Relaxed structures from a DFT study of the etch step (*Ge)2(*GeH)GeH + HBr(g) → (*Ge)2(*GeH)GeBr + H2(g) (HBr replacing H) on Ge(100)-(2×1), with one H on each dimer atom

They can include metastable forms, forms that only their symmetry keeps from distorting, and reference structures, such as a clean host or a free molecule. Many lattices were held, and may come from another functional. Learned potentials proposed many of the starting structures, and made any amorphous part.

A slab (1 Br, 56 Ge and 25 H atoms), relaxed in r2SCAN+rVV10 with the first 32 atoms held:
82
Lattice="11.3135 0 0 0 11.3135 0 0 0 27.5" pbc="T T F"
H 3.677 0.849 6.007
H 9.331 0.846 6
H 4.808 1.98 6.007
H 10.467 1.982 6
H 0.846 3.674 6
H 6.505 3.677 6.007
H 1.982 4.811 6
H 7.637 4.808 6.007
H 3.674 6.503 6
H 9.334 6.505 6.007
H 4.811 7.639 6
H 10.465 7.637 6.007
H 0.849 9.334 6.007
H 6.503 9.331 6
H 1.98 10.465 6.007
H 7.639 10.467 6
Ge 2.828 0 6.937
Ge 8.485 0 6.937
Ge 0 2.828 6.937
Ge 5.657 2.828 6.937
Ge 2.828 5.657 6.937
Ge 8.485 5.657 6.937
Ge 0 8.485 6.937
Ge 5.657 8.485 6.937
Ge 1.414 1.414 8.352
Ge 7.071 1.414 8.352
Ge 4.243 4.243 8.352
Ge 9.899 4.243 8.352
Ge 1.414 7.071 8.352
Ge 7.071 7.071 8.352
Ge 4.243 9.899 8.352
Ge 9.899 9.899 8.352
Ge 11.294 0.021 9.764
Ge 2.806 2.85 9.762
Ge 8.508 2.806 9.765
Ge 0.023 5.632 9.761
Ge 5.636 5.677 9.764
Ge 2.852 8.463 9.764
Ge 8.463 8.507 9.763
Ge 5.68 11.29 9.762
Ge 4.245 1.413 11.09
Ge 7.073 4.243 11.097
Ge 9.902 7.07 11.091
Ge 1.419 9.901 11.094
Ge 9.901 1.412 11.264
Ge 1.411 4.237 11.262
Ge 4.244 7.068 11.265
Ge 7.07 9.897 11.264
Ge 5.66 2.821 12.458
Ge 8.493 5.655 12.464
Ge 0.005 8.483 12.454
Ge 2.837 11.312 12.462
Ge 0.002 2.824 12.732
Ge 2.825 5.653 12.723
Ge 5.659 8.482 12.729
Ge 8.488 11.309 12.726
Ge 1.499 1.325 14.024
Ge 6.991 1.488 14.02
Ge 4.315 4.149 14.011
Ge 9.825 4.324 14.029
Ge 7.166 6.997 14.025
Ge 1.332 7.148 14.016
Ge 9.987 9.813 14.015
Ge 4.167 9.978 14.024
Ge 6.191 5.113 15.249
Ge 5.133 0.524 15.291
Ge 3.363 2.289 15.288
Ge 7.961 3.347 15.282
Ge 10.791 6.187 15.294
Ge 9.026 7.961 15.295
Ge 2.303 9.007 15.28
Ge 0.534 10.775 15.285
H 5.516 0.145 16.741
H 2.984 2.682 16.735
H 8.319 2.969 16.737
H 5.792 5.487 16.703
H 11.195 5.808 16.735
H 8.642 8.37 16.732
H 2.685 8.622 16.729
H 0.151 11.157 16.734
H 7.163 5.619 17.897
Br 8.278 5.756 18.787

A slab (1 Br, 56 Ge and 25 H atoms), relaxed in r2SCAN+rVV10 with the first 32 atoms held:
82
Lattice="11.3135 0 0 0 11.3135 0 0 0 27.5" pbc="T T F"
H 3.677 0.849 6.007
H 9.331 0.846 6
H 4.808 1.98 6.007
H 10.467 1.982 6
H 0.846 3.674 6
H 6.505 3.677 6.007
H 1.982 4.811 6
H 7.637 4.808 6.007
H 3.674 6.503 6
H 9.334 6.505 6.007
H 4.811 7.639 6
H 10.465 7.637 6.007
H 0.849 9.334 6.007
H 6.503 9.331 6
H 1.98 10.465 6.007
H 7.639 10.467 6
Ge 2.828 0 6.937
Ge 8.485 0 6.937
Ge 0 2.828 6.937
Ge 5.657 2.828 6.937
Ge 2.828 5.657 6.937
Ge 8.485 5.657 6.937
Ge 0 8.485 6.937
Ge 5.657 8.485 6.937
Ge 1.414 1.414 8.352
Ge 7.071 1.414 8.352
Ge 4.243 4.243 8.352
Ge 9.899 4.243 8.352
Ge 1.414 7.071 8.352
Ge 7.071 7.071 8.352
Ge 4.243 9.899 8.352
Ge 9.899 9.899 8.352
Ge 11.289 0.025 9.762
Ge 2.809 2.85 9.765
Ge 8.506 2.806 9.765
Ge 0.023 5.635 9.762
Ge 5.63 5.682 9.761
Ge 2.847 8.464 9.766
Ge 8.462 8.508 9.763
Ge 5.679 11.295 9.762
Ge 4.244 1.416 11.1
Ge 7.065 4.244 11.091
Ge 9.904 7.075 11.09
Ge 1.411 9.905 11.094
Ge 9.898 1.414 11.265
Ge 1.413 4.242 11.263
Ge 4.237 7.067 11.265
Ge 7.07 9.904 11.259
Ge 8.489 5.654 12.449
Ge 2.826 0.002 12.462
Ge 5.657 2.835 12.473
Ge -0.001 8.488 12.463
Ge 0.004 2.827 12.727
Ge 2.818 5.658 12.733
Ge 5.649 8.492 12.715
Ge 8.484 11.311 12.728
Ge 1.493 1.329 14.027
Ge 6.989 1.487 14.025
Ge 4.291 4.149 14.039
Ge 9.825 4.327 14.014
Ge 7.164 7.015 13.993
Ge 1.328 7.155 14.029
Ge 9.979 9.819 14.024
Ge 4.157 9.979 14.019
Ge 6.214 5.119 15.219
Ge 5.13 0.516 15.29
Ge 3.356 2.276 15.307
Ge 7.977 3.341 15.277
Ge 10.771 6.192 15.288
Ge 9.009 7.96 15.288
Ge 2.301 9.013 15.29
Ge 0.53 10.779 15.289
H 5.514 0.118 16.733
H 8.322 3.009 16.745
H 2.218 5.496 16.717
H 11.126 5.806 16.741
H 8.61 8.337 16.73
H 2.687 8.635 16.737
H 0.148 11.165 16.737
H 2.978 2.651 16.755
H 2.938 5.571 16.903
Br 5.775 5.754 17.441

A slab (1 Br, 56 Ge and 25 H atoms), relaxed in r2SCAN+rVV10 with the first 32 atoms held:
82
Lattice="11.3135 0 0 0 11.3135 0 0 0 27.5" pbc="T T F"
H 3.677 0.849 6.007
H 9.331 0.846 6
H 4.808 1.98 6.007
H 10.467 1.982 6
H 0.846 3.674 6
H 6.505 3.677 6.007
H 1.982 4.811 6
H 7.637 4.808 6.007
H 3.674 6.503 6
H 9.334 6.505 6.007
H 4.811 7.639 6
H 10.465 7.637 6.007
H 0.849 9.334 6.007
H 6.503 9.331 6
H 1.98 10.465 6.007
H 7.639 10.467 6
Ge 2.828 0 6.937
Ge 8.485 0 6.937
Ge 0 2.828 6.937
Ge 5.657 2.828 6.937
Ge 2.828 5.657 6.937
Ge 8.485 5.657 6.937
Ge 0 8.485 6.937
Ge 5.657 8.485 6.937
Ge 1.414 1.414 8.352
Ge 7.071 1.414 8.352
Ge 4.243 4.243 8.352
Ge 9.899 4.243 8.352
Ge 1.414 7.071 8.352
Ge 7.071 7.071 8.352
Ge 4.243 9.899 8.352
Ge 9.899 9.899 8.352
Ge 11.29 0.024 9.762
Ge 8.506 2.808 9.765
Ge 2.802 2.853 9.763
Ge 0.022 5.634 9.761
Ge 5.635 5.679 9.764
Ge 2.85 8.464 9.763
Ge 8.462 8.507 9.765
Ge 5.676 11.293 9.763
Ge 4.237 1.414 11.09
Ge 7.068 4.243 11.097
Ge 9.9 7.07 11.093
Ge 1.41 9.899 11.09
Ge 9.897 1.415 11.265
Ge 1.407 4.242 11.265
Ge 4.242 7.069 11.264
Ge 7.068 9.901 11.263
Ge 2.821 0.002 12.457
Ge 5.651 2.826 12.457
Ge 8.487 5.657 12.464
Ge 11.311 8.487 12.457
Ge 8.48 0.003 12.725
Ge 11.308 2.83 12.733
Ge 2.82 5.661 12.725
Ge 5.653 8.487 12.727
Ge 1.49 1.332 14.022
Ge 6.982 1.496 14.018
Ge 4.308 4.155 14.013
Ge 9.817 4.33 14.033
Ge 7.159 7.001 14.022
Ge 1.325 7.155 14.021
Ge 9.977 9.82 14.015
Ge 4.153 9.982 14.016
Ge 5.123 0.527 15.282
Ge 3.354 2.294 15.287
Ge 7.951 3.353 15.284
Ge 6.183 5.122 15.25
Ge 10.784 6.195 15.298
Ge 9.019 7.966 15.295
Ge 2.293 9.017 15.283
Ge 0.522 10.784 15.285
H 5.506 0.145 16.731
H 2.977 2.681 16.736
H 8.308 2.97 16.737
H 5.787 5.5 16.704
H 11.19 5.816 16.738
H 8.631 8.373 16.732
H 2.678 8.636 16.731
H 0.141 11.164 16.734
H 7.201 5.603 17.915
Br 8.359 5.698 18.753

A slab (1 Br, 56 Ge and 25 H atoms), relaxed in r2SCAN+rVV10 with the first 32 atoms held:
82
Lattice="11.3135 0 0 0 11.3135 0 0 0 27.5" pbc="T T F"
H 3.677 0.849 6.007
H 9.331 0.846 6
H 4.808 1.98 6.007
H 10.467 1.982 6
H 0.846 3.674 6
H 6.505 3.677 6.007
H 1.982 4.811 6
H 7.637 4.808 6.007
H 3.674 6.503 6
H 9.334 6.505 6.007
H 4.811 7.639 6
H 10.465 7.637 6.007
H 0.849 9.334 6.007
H 6.503 9.331 6
H 1.98 10.465 6.007
H 7.639 10.467 6
Ge 2.828 0 6.937
Ge 8.485 0 6.937
Ge 0 2.828 6.937
Ge 5.657 2.828 6.937
Ge 2.828 5.657 6.937
Ge 8.485 5.657 6.937
Ge 0 8.485 6.937
Ge 5.657 8.485 6.937
Ge 1.414 1.414 8.352
Ge 7.071 1.414 8.352
Ge 4.243 4.243 8.352
Ge 9.899 4.243 8.352
Ge 1.414 7.071 8.352
Ge 7.071 7.071 8.352
Ge 4.243 9.899 8.352
Ge 9.899 9.899 8.352
Ge 11.291 0.024 9.761
Ge 2.808 2.849 9.764
Ge 8.507 2.808 9.764
Ge 0.021 5.636 9.762
Ge 5.634 5.682 9.763
Ge 2.85 8.465 9.764
Ge 8.461 8.508 9.763
Ge 5.68 11.289 9.761
Ge 4.243 1.411 11.092
Ge 7.075 4.251 11.093
Ge 9.899 7.073 11.091
Ge 1.414 9.902 11.093
Ge 9.9 1.415 11.261
Ge 1.415 4.246 11.26
Ge 4.245 7.075 11.265
Ge 7.068 9.897 11.264
Ge 5.661 2.829 12.45
Ge 8.488 5.663 12.465
Ge 11.312 8.487 12.455
Ge 2.834 11.308 12.465
Ge 0.003 2.829 12.72
Ge 2.827 5.664 12.721
Ge 5.653 8.489 12.739
Ge 8.487 11.309 12.72
Ge 1.495 1.335 14.013
Ge 6.989 1.49 14.009
Ge 4.316 4.157 14.005
Ge 9.827 4.325 14.017
Ge 7.161 7.001 14.033
Ge 1.332 7.156 14.014
Ge 9.979 9.817 14.017
Ge 4.157 9.977 14.043
Ge 6.198 5.107 15.247
Ge 5.129 0.537 15.283
Ge 3.357 2.3 15.276
Ge 7.968 3.344 15.272
Ge 10.795 6.182 15.283
Ge 9.036 7.952 15.294
Ge 2.277 9.019 15.289
Ge 0.521 10.792 15.277
H 5.515 0.196 16.74
H 2.979 2.692 16.723
H 8.328 2.978 16.73
H 5.815 5.455 16.714
H 11.181 5.798 16.73
H 8.686 8.332 16.747
H 2.616 8.631 16.743
H 0.136 11.175 16.725
H 5.742 7.117 17.266
Br 5.651 8.501 17.645

A slab (1 Br, 56 Ge and 23 H atoms), relaxed in r2SCAN+rVV10 with the first 32 atoms held:
80
Lattice="11.3135 0 0 0 11.3135 0 0 0 27.5" pbc="T T F"
H 3.677 0.849 6.007
H 9.331 0.846 6
H 4.808 1.98 6.007
H 10.467 1.982 6
H 0.846 3.674 6
H 6.505 3.677 6.007
H 1.982 4.811 6
H 7.637 4.808 6.007
H 3.674 6.503 6
H 9.334 6.505 6.007
H 4.811 7.639 6
H 10.465 7.637 6.007
H 0.849 9.334 6.007
H 6.503 9.331 6
H 1.98 10.465 6.007
H 7.639 10.467 6
Ge 2.828 0 6.937
Ge 8.485 0 6.937
Ge 0 2.828 6.937
Ge 5.657 2.828 6.937
Ge 2.828 5.657 6.937
Ge 8.485 5.657 6.937
Ge 0 8.485 6.937
Ge 5.657 8.485 6.937
Ge 1.414 1.414 8.352
Ge 7.071 1.414 8.352
Ge 4.243 4.243 8.352
Ge 9.899 4.243 8.352
Ge 1.414 7.071 8.352
Ge 7.071 7.071 8.352
Ge 4.243 9.899 8.352
Ge 9.899 9.899 8.352
Ge 11.291 0.023 9.762
Ge 8.508 2.805 9.763
Ge 2.805 2.854 9.765
Ge 0.021 5.634 9.76
Ge 5.633 5.68 9.762
Ge 2.848 8.465 9.764
Ge 8.462 8.508 9.763
Ge 5.678 11.293 9.76
Ge 4.242 1.414 11.093
Ge 7.07 4.243 11.091
Ge 9.9 7.071 11.091
Ge 1.412 9.9 11.095
Ge 9.9 1.413 11.264
Ge 1.41 4.243 11.262
Ge 4.242 7.072 11.262
Ge 7.07 9.903 11.26
Ge 2.829 -0.001 12.461
Ge 5.659 2.828 12.461
Ge 8.489 5.651 12.459
Ge -0.001 8.484 12.462
Ge 0.002 2.826 12.729
Ge 2.82 5.662 12.723
Ge 5.651 8.493 12.721
Ge 8.486 11.31 12.728
Ge 1.494 1.328 14.023
Ge 6.989 1.488 14.023
Ge 4.295 4.146 14.015
Ge 9.824 4.323 14.026
Ge 7.163 7.012 14.008
Ge 1.332 7.154 14.026
Ge 9.981 9.815 14.023
Ge 4.159 9.981 14.026
Ge 6.195 5.115 15.223
Ge 5.127 0.527 15.292
Ge 3.353 2.288 15.298
Ge 7.97 3.342 15.287
Ge 10.784 6.187 15.293
Ge 9.017 7.955 15.293
Ge 2.301 9.012 15.293
Ge 0.531 10.779 15.288
H 5.512 0.146 16.739
H 2.972 2.682 16.741
H 11.165 5.802 16.74
H 8.621 8.339 16.736
H 2.684 8.629 16.74
H 0.146 11.165 16.734
H 8.314 2.996 16.752
Br 5.602 5.724 17.411
